Relaxed crystal structures

Sb5Se5S2 (C2/m), relaxed in r2SCAN+rVV10:
{"group": "C2/m", "cell": {"a": 13.271, "b": 4.193, "c": 12.095, "beta": 105.47}, "sites": [["Sb", "2a", 0, 0, 0], ["Sb", "4i", 0.1241, 0, 0.4392], ["Sb", "4i", 0.3394, 0, 0.1678], ["Se", "2d", 0, 0.5, 0.5], ["Se", "4i", 0.2639, 0, 0.6423], ["Se", "4i", 0.3443, 0, 0.948], ["S", "4i", 0.0387, 0, 0.7917]]}

CsTi3Sb3 (C2/m), relaxed in r2SCAN+rVV10:
{"group": "C2/m", "cell": {"a": 9.881, "b": 6.076, "c": 12.504, "beta": 98.74}, "sites": [["Cs", "4i", 0.2269, 0, 0.4048], ["Ti", "4i", 0.3432, 0, 0.9085], ["Ti", "8j", 0.0794, 0.2478, 0.8948], ["Sb", "4i", 0.1412, 0, 0.7201], ["Sb", "4i", 0.1717, 0, 0.0873], ["Sb", "4i", 0.4513, 0, 0.7163]]}

CsNb3Sb3 (P-3m1), relaxed in r2SCAN+rVV10:
{"group": "P-3m1", "cell": {"a": 5.868, "c": 12.709}, "sites": [["Cs", "2d", "1/3", "2/3", 0.4021], ["Nb", "6i", 0.8369, 0.1631, 0.1036], ["Sb", "2d", "1/3", "2/3", 0.0866], ["Sb", "2c", 0, 0, 0.2865], ["Sb", "2d", "2/3", "1/3", 0.2824]]}

CsNb6Sb6 (R-3m), relaxed in r2SCAN+rVV10:
{"group": "R-3m", "cell": {"a": 5.787, "c": 35.485}, "sites": [["Cs", "3a", 0, 0, 0], ["Nb", "18h", 0.4976, 0.5024, 0.1295], ["Sb", "6c", 0, 0, 0.1336], ["Sb", "6c", 0, 0, 0.3964], ["Sb", "6c", 0, 0, 0.2694]]}

CsNb2Sb2 (P-3m1), relaxed in r2SCAN+rVV10:
{"group": "P-3m1", "cell": {"a": 5.915, "c": 14.807}, "sites": [["Cs", "1b", 0, 0, 0.5], ["Cs", "2d", "1/3", "2/3", 0.3224], ["Nb", "6i", 0.8373, 0.1627, 0.0881], ["Sb", "2d", "1/3", "2/3", 0.0723], ["Sb", "2c", 0, 0, 0.2433], ["Sb", "2d", "2/3", "1/3", 0.242]]}

CsHf3Sb2 (P-3m1), relaxed in r2SCAN+rVV10:
{"group": "P-3m1", "cell": {"a": 6.177, "c": 24.09}, "sites": [["Hf", "6i", 0.8351, 0.1649, 0.0506], ["Sb", "2d", "1/3", "2/3", 0.0573], ["Hf", "6i", 0.1676, 0.8324, 0.1621], ["Sb", "2d", "2/3", "1/3", 0.154], ["Sb", "2c", 0, 0, 0.2588], ["Sb", "2d", "1/3", "2/3", 0.257], ["Cs", "2d", "2/3", "1/3", 0.3047], ["Cs", "2d", "1/3", "2/3", 0.4115]]}

Cs3Ti12Al2Sb6 (C2/m), relaxed in r2SCAN+rVV10:
{"group": "C2/m", "cell": {"a": 10.032, "b": 5.935, "c": 18.822, "beta": 90.21}, "sites": [["Cs", "2a", 0, 0, 0], ["Cs", "4i", 0.3436, 0, 0.8745], ["Ti", "4i", 0.1591, 0, 0.3159], ["Ti", "4i", 0.1595, 0, 0.5599], ["Ti", "8j", 0.0868, 0.2549, 0.4417], ["Ti", "8j", 0.0937, 0.2588, 0.6865], ["Al", "4i", 0.332, 0, 0.438], ["Sb", "4i", 0.0071, 0, 0.8037], ["Sb", "4i", 0.3201, 0, 0.1935], ["Sb", "4i", 0.339, 0, 0.683]]}

CsV2Sb2 (C2/m), relaxed in r2SCAN+rVV10:
{"group": "C2/m", "cell": {"a": 9.655, "b": 6.008, "c": 15.188, "beta": 108.29}, "sites": [["Cs", "2a", 0, 0, 0], ["Cs", "4i", 0.3083, 0, 0.8266], ["V", "4i", 0.329, 0, 0.4296], ["V", "8j", 0.0526, 0.2542, 0.4159], ["Sb", "4i", 0.0792, 0, 0.2716], ["Sb", "4i", 0.1917, 0, 0.5717], ["Sb", "4i", 0.3952, 0, 0.2654]]}

Cs3Nb9Sb7 (P-6m2), relaxed in r2SCAN+rVV10:
{"group": "P-6m2", "cell": {"a": 5.9, "c": 17.56}, "sites": [["Sb", "1c", "1/3", "2/3", 0], ["Nb", "3j", 0.8435, 0.1565, 0], ["Nb", "6n", 0.1646, 0.8354, 0.1445], ["Sb", "2i", "2/3", "1/3", 0.1346], ["Sb", "2g", 0, 0, 0.2756], ["Sb", "2h", "1/3", "2/3", 0.2747], ["Cs", "2i", "2/3", "1/3", 0.3443], ["Cs", "1b", 0, 0, 0.5]]}

Cs3Nb9Sb7 (P-6m2), no spin, relaxed in r2SCAN+rVV10:
{"group": "P-6m2", "cell": {"a": 5.903, "c": 17.444}, "sites": [["Sb", "1c", "1/3", "2/3", 0], ["Nb", "3j", 0.8435, 0.1565, 0], ["Nb", "6n", 0.1645, 0.8355, 0.1453], ["Sb", "2i", "2/3", "1/3", 0.1354], ["Sb", "2g", 0, 0, 0.2771], ["Sb", "2h", "1/3", "2/3", 0.2764], ["Cs", "2i", "2/3", "1/3", 0.3455], ["Cs", "1b", 0, 0, 0.5]]}

Cs3Nb9Sb7 (Amm2), relaxed in r2SCAN+rVV10:
{"group": "Amm2", "cell": {"a": 16.99, "b": 6.145, "c": 9.967}, "sites": [["Cs", "2a", 0, 0, 0], ["Cs", "4c", 0.1498, 0, 0.4899], ["Nb", "2b", 0.5, 0, 0.7208], ["Nb", "4c", 0.361, 0, 0.9875], ["Nb", "4e", 0.5, 0.2479, 0.4583], ["Nb", "8f", 0.3535, 0.2454, 0.7412], ["Sb", "2b", 0.5, 0, 0.2041], ["Sb", "4c", 0.2196, 0, 0.8299], ["Sb", "4c", 0.2217, 0, 0.15], ["Sb", "4c", 0.36, 0, 0.4935]]}

Cs3Nb9Sb7 (C2/m), relaxed in r2SCAN+rVV10:
{"group": "C2/m", "cell": {"a": 10.228, "b": 5.955, "c": 17.105, "beta": 100.49}, "sites": [["Cs", "2a", 0, 0, 0], ["Cs", "4i", 0.5626, 0, 0.1489], ["Sb", "2c", 0, 0, 0.5], ["Nb", "2d", 0, 0.5, 0.5], ["Nb", "4f", 0.25, 0.25, 0.5], ["Sb", "4i", 0.6261, 0, 0.3601], ["Nb", "4i", 0.1276, 0, 0.3519], ["Nb", "8j", 0.3717, 0.2442, 0.3512], ["Sb", "4i", 0.9161, 0, 0.2169], ["Sb", "4i", 0.2482, 0, 0.214]]}

Cs3Nb9Sb7 (Pmm2), relaxed in r2SCAN+rVV10:
{"group": "Pmm2", "cell": {"a": 5.119, "b": 5.337, "c": 20.917}, "sites": [["Sb", "1a", 0, 0, 0.2392], ["Nb", "2h", 0.5, 0.2535, 0.2286], ["Nb", "1b", 0, 0.5, 0.2905], ["Sb", "1d", 0.5, 0.5, 0.3566], ["Nb", "2e", 0.2495, 0, 0.3603], ["Nb", "1b", 0, 0.5, 0.4243], ["Sb", "1a", 0, 0, 0.4844], ["Nb", "2h", 0.5, 0.2543, 0.4829], ["Nb", "1b", 0, 0.5, 0.5541], ["Sb", "1b", 0, 0.5, 0.1518], ["Sb", "1c", 0.5, 0, 0.1121], ["Sb", "1d", 0.5, 0.5, 0.6118], ["Sb", "1a", 0, 0, 0.6304], ["Cs", "1c", 0.5, 0, 0.7624], ["Cs", "1b", 0, 0.5, 0.7426], ["Cs", "1d", 0.5, 0.5, -0.0002]]}
